Relaxed structures: P42/mnm ZnF2(110) on P4/nmm LaSF(001)

4 cells of ZnF2(110) on 5 of LaSF(001), with [1-1-2] along [120]; the film is strained by +1.9% and −3.6% in the plane and −0.1% along its normal. The learned potential PET-MAD placed the film on the substrate, for up to three pairs of terminations. DFT then relaxed up to 6 Å on each side of the interface, with the rest of the substrate held and the rest of the film rigid, and the same atoms of each slab alone.

The interface (126 F, 30 La, 30 S and 48 Zn atoms), relaxed in r2SCAN+rVV10:
234
Lattice="4.0386 8.0772 0 -8.0772 4.0386 0 0 0 53.76" pbc="T T F"
S -6.056 4.04 7.173
S -2.017 4.04 7.173
S -6.056 8.078 7.173
S -2.017 8.078 7.173
S 2.022 8.078 7.173
La 0.004 2.014 8.068
La -4.034 6.053 8.068
La 0.004 6.053 8.068
La -4.034 10.092 8.068
La 0.004 10.092 8.068
F -2.017 2.016 9.683
F -4.033 4.034 9.685
F 0.006 4.034 9.685
F -6.055 6.054 9.683
F -2.017 6.054 9.683
F 2.022 6.054 9.683
F -4.033 8.072 9.685
F 0.006 8.072 9.685
F -2.017 10.093 9.683
F -4.033 12.111 9.685
La -6.056 4.037 11.29
La -2.017 4.037 11.29
La -6.056 8.076 11.29
La -2.017 8.076 11.29
La 2.022 8.076 11.29
S -4.039 2.019 12.113
S 0 2.019 12.113
S -4.039 6.058 12.113
S 0 6.058 12.113
S -4.039 10.097 12.113
S -6.058 4.039 14.219
S -2.019 4.039 14.219
S 2.019 4.039 14.219
S -2.019 8.077 14.219
S 2.019 8.077 14.219
La -4.039 2.019 15.041
La 0 2.019 15.041
La -4.039 6.058 15.041
La 0 6.058 15.041
La -4.039 10.097 15.041
F 0 0 16.632
F -2.019 2.019 16.632
F -4.039 4.039 16.632
F 0 4.039 16.632
F -6.058 6.058 16.632
F -2.019 6.058 16.632
F 2.019 6.058 16.632
F -4.039 8.077 16.632
F 0 8.077 16.632
F -2.019 10.096 16.632
La -6.058 4.039 18.223
La -2.019 4.039 18.223
La 2.019 4.039 18.223
La -2.019 8.077 18.223
La 2.019 8.077 18.223
S -4.039 2.019 19.046
S 0 2.019 19.046
S -4.039 6.058 19.046
S 0 6.058 19.046
S -4.039 10.097 19.046
S -6.058 4.039 21.151
S -2.019 4.039 21.151
S 2.019 4.039 21.151
S -2.019 8.077 21.151
S 2.019 8.077 21.151
La 0.014 1.995 21.949
La -4.05 2.053 21.967
La -4.067 6.053 21.978
La -0.007 6.058 22.003
La -4.008 10.078 21.983
F 2.078 6.018 23.444
F 0.004 3.925 23.513
F -2.018 2.044 23.565
F -8.007 4.039 23.603
F -4.077 4.055 23.615
F -6.073 6.008 23.625
F -2.111 6.087 23.555
F -4.029 8.03 23.57
F -0.048 8.213 23.569
F -1.997 10.121 23.678
La 2.029 8.039 25
La 1.994 4.013 25.131
La -1.983 4.07 25.089
La -2.026 8.061 25.209
La -6.083 3.993 25.374
S 0.054 6.036 25.685
S -4.182 9.967 26.036
S -0.013 1.962 26.127
S -4.089 6.093 26.106
S -3.932 2.239 26.191
F 1.878 8.08 27.182
F -1.452 4.211 27.424
F -1.823 7.459 27.518
F 1.607 3.706 27.91
F -2.135 10.547 27.915
F -5.987 4.892 28.038
Zn -0.232 2.693 28.366
Zn -4.613 6.268 28.435
Zn -3.745 2.922 28.469
Zn 2.322 5.293 28.807
Zn -1.324 5.657 28.758
F 0.573 6.29 28.825
F -3.302 4.845 28.937
F -4.125 8.145 28.894
Zn -2.234 8.769 28.939
F -2.013 2.039 28.962
Zn 1.369 8.175 28.99
Zn -7.16 3.704 29.081
F 3.125 7.053 29.121
F -0.335 9.152 29.116
F 0.313 1.306 29.949
F -0.575 4.107 29.897
F -1.888 7.048 30.06
F -2.781 10.188 30.235
F -4.945 6.154 30.576
F -3.982 3.096 30.674
F 2.162 5.076 30.777
F 1.284 8.131 30.906
Zn -4.37 4.637 31.913
Zn 0.143 1.107 32.028
F -1.52 2.235 31.979
F -6.226 4.061 32.004
Zn -0.792 4.103 31.966
F -2.51 5.179 31.972
F -0.156 5.997 32.029
F 3.559 7.268 32.047
Zn -5.359 7.586 31.999
F -3.529 8.227 32.047
Zn 0.654 9.713 32.023
F 0.863 2.98 32.111
Zn 1.712 6.6 32.135
Zn -1.843 7.103 32.068
F -1.155 8.997 32.083
Zn -2.829 10.164 32.149
F -3.855 3.088 33.351
F 2.203 5.108 33.351
F -4.865 6.117 33.351
F 1.193 8.137 33.351
F 0.178 1.067 34.046
F -0.832 4.096 34.046
F -1.841 7.125 34.046
F -2.851 10.154 34.046
F -2.17 1.972 35.349
F -3.18 5.001 35.349
F 2.878 7.021 35.349
F -4.189 8.03 35.349
Zn -0.326 2.584 35.352
Zn -3.858 3.087 35.352
F 1.522 3.191 35.353
F -5.546 4.201 35.353
Zn 2.2 5.106 35.352
Zn -1.335 5.613 35.352
Zn -4.868 6.116 35.352
F 0.512 6.22 35.353
Zn 1.19 8.135 35.352
Zn -2.345 8.642 35.352
F -0.498 9.249 35.353
Zn -3.355 11.671 35.352
F 0.183 1.069 36.657
F -0.826 4.098 36.657
F -1.836 7.127 36.657
F -2.846 10.156 36.657
F -3.861 3.087 37.352
F 2.197 5.106 37.352
F -4.87 6.115 37.352
F 1.187 8.135 37.352
Zn 0.18 1.067 38.658
F -1.507 2.182 38.66
F 0.859 2.982 38.655
F -6.209 3.992 38.655
Zn -0.829 4.096 38.658
Zn -4.364 4.604 38.659
F -2.517 5.211 38.66
F -0.151 6.011 38.655
Zn 1.694 6.623 38.659
Zn -1.839 7.125 38.658
F 3.541 7.23 38.66
Zn -5.374 7.633 38.659
F -3.527 8.24 38.66
F -1.16 9.04 38.655
Zn 0.684 9.652 38.659
Zn -2.849 10.154 38.658
F -3.855 3.088 39.964
F 2.203 5.108 39.964
F -4.865 6.117 39.964
F 1.193 8.137 39.964
F 0.178 1.067 40.659
F -0.832 4.096 40.659
F -1.841 7.125 40.659
F -2.851 10.154 40.659
Zn -0.325 2.583 41.91
F 1.516 3.196 41.941
F -5.551 4.206 41.941
Zn -1.334 5.612 41.91
F 0.507 6.225 41.941
Zn -2.344 8.641 41.91
F -0.503 9.254 41.941
Zn -3.354 11.67 41.91
F -2.164 1.969 41.969
Zn -3.861 3.087 42.01
F -3.174 4.998 41.969
Zn 2.197 5.106 42.01
Zn -4.87 6.116 42.01
F 2.884 7.017 41.969
F -4.184 8.027 41.969
Zn 1.188 8.135 42.01
F 0.199 1.074 43.226
F -0.811 4.103 43.226
F -1.82 7.132 43.226
F -2.83 10.161 43.226
F -3.885 3.08 43.998
F 2.173 5.1 43.998
F -4.894 6.109 43.998
F 1.163 8.128 43.998
Zn 0.183 1.071 45.173
Zn -0.827 4.1 45.173
Zn -1.836 7.128 45.173
Zn -2.846 10.157 45.173
F -1.451 2.208 45.365
F 0.799 2.958 45.423
F -6.269 3.968 45.423
F -2.461 5.237 45.365
F -0.211 5.987 45.423
F 3.597 7.256 45.365
F -3.47 8.266 45.365
F -1.22 9.016 45.423
Zn -4.363 4.603 45.458
Zn 1.695 6.622 45.458
Zn -5.373 7.632 45.458
Zn 0.685 9.651 45.458
F -3.839 3.095 46.574
F 2.219 5.114 46.574
F -4.849 6.124 46.574
F 1.209 8.143 46.574

The strained slab of P42/mnm ZnF2(110) alone (96 F and 48 Zn atoms), relaxed in r2SCAN+rVV10:
144
Lattice="4.0386 8.0772 0 -8.0772 4.0386 0 0 0 33.6" pbc="T T F"
F 0.176 1.047 7.238
F -0.836 4.075 7.239
F -1.846 7.104 7.24
F -2.855 10.134 7.239
Zn -0.327 2.562 8.35
Zn -3.356 11.649 8.349
F -2.229 1.928 8.425
F 1.575 3.196 8.412
F -5.493 4.206 8.412
F -3.238 4.957 8.424
Zn -1.337 5.591 8.35
F 0.565 6.225 8.412
F 2.82 6.977 8.425
F -4.249 7.986 8.424
Zn -2.347 8.621 8.35
F -0.444 9.254 8.412
Zn -3.862 3.067 8.643
Zn 2.196 5.086 8.643
Zn -4.872 6.095 8.643
Zn 1.186 8.115 8.643
F 0.18 1.048 9.808
F -0.828 4.077 9.807
F -1.836 7.107 9.807
F -2.846 10.137 9.808
F -3.867 3.064 10.581
F 2.191 5.085 10.581
F -4.877 6.094 10.581
F 1.182 8.113 10.581
Zn 0.175 1.047 11.794
F -1.52 2.164 11.841
Zn -0.834 4.075 11.794
F -2.529 5.193 11.841
Zn -1.844 7.105 11.794
F 3.528 7.213 11.841
F -3.539 8.223 11.841
Zn -2.854 10.134 11.794
F 0.86 2.957 11.852
F -6.208 3.967 11.852
Zn -4.368 4.58 11.899
F -0.151 5.986 11.851
Zn 1.689 6.6 11.899
Zn -5.378 7.609 11.899
F -1.16 9.016 11.851
Zn 0.68 9.629 11.9
F -3.862 3.066 13.146
F 2.196 5.086 13.146
F -4.872 6.095 13.146
F 1.186 8.115 13.146
F 0.171 1.045 13.841
F -0.839 4.074 13.841
F -1.848 7.103 13.841
F -2.858 10.132 13.841
F -2.177 1.95 15.145
Zn -0.332 2.562 15.148
Zn -3.865 3.065 15.148
F 1.515 3.169 15.149
F -5.553 4.179 15.149
F -3.186 4.979 15.145
Zn 2.193 5.084 15.148
Zn -1.342 5.591 15.148
Zn -4.875 6.094 15.148
F 0.505 6.198 15.149
F 2.871 6.999 15.145
F -4.196 8.008 15.145
Zn 1.183 8.113 15.148
Zn -2.352 8.62 15.148
F -0.505 9.227 15.149
Zn -3.361 11.649 15.148
F 0.176 1.047 16.453
F -0.833 4.076 16.453
F -1.843 7.105 16.453
F -2.853 10.134 16.453
F -3.868 3.064 17.148
F 2.19 5.084 17.148
F -4.877 6.093 17.148
F 1.181 8.113 17.148
Zn 0.174 1.045 18.454
F -1.514 2.16 18.456
F 0.852 2.96 18.451
F -6.215 3.97 18.451
Zn -0.836 4.074 18.454
Zn -4.371 4.582 18.454
F -2.524 5.189 18.456
F -0.158 5.989 18.451
Zn 1.687 6.601 18.454
Zn -1.846 7.103 18.454
F 3.534 7.208 18.456
Zn -5.381 7.611 18.454
F -3.534 8.218 18.456
F -1.167 9.018 18.451
Zn 0.677 9.63 18.454
Zn -2.855 10.132 18.454
F -3.862 3.066 19.759
F 2.196 5.086 19.759
F -4.872 6.095 19.759
F 1.186 8.115 19.759
F 0.171 1.045 20.454
F -0.839 4.074 20.454
F -1.848 7.103 20.454
F -2.858 10.132 20.454
Zn -0.332 2.561 21.706
F 1.509 3.174 21.737
F -5.558 4.184 21.737
Zn -1.341 5.59 21.706
F 0.5 6.203 21.737
Zn -2.351 8.619 21.706
F -0.51 9.232 21.737
Zn -3.36 11.648 21.706
F -2.171 1.947 21.765
Zn -3.867 3.065 21.806
F -3.181 4.976 21.765
Zn 2.191 5.084 21.806
Zn -4.877 6.094 21.806
F 2.877 6.995 21.765
F -4.191 8.005 21.765
Zn 1.181 8.113 21.806
F 0.192 1.052 23.022
F -0.817 4.081 23.022
F -1.827 7.11 23.022
F -2.837 10.139 23.022
F -3.892 3.058 23.794
F 2.166 5.078 23.794
F -4.901 6.087 23.794
F 1.157 8.106 23.794
Zn 0.176 1.049 24.969
Zn -0.833 4.078 24.969
Zn -1.843 7.106 24.969
Zn -2.853 10.135 24.969
F -1.458 2.186 25.16
F 0.792 2.936 25.219
F -6.275 3.946 25.219
F -2.468 5.215 25.16
F -0.217 5.965 25.219
F 3.59 7.234 25.16
F -3.477 8.244 25.16
F -1.227 8.994 25.219
Zn -4.37 4.581 25.253
Zn 1.688 6.6 25.253
Zn -5.38 7.61 25.253
Zn 0.678 9.629 25.253
F -3.846 3.073 26.37
F 2.212 5.092 26.37
F -4.856 6.102 26.37
F 1.202 8.121 26.37
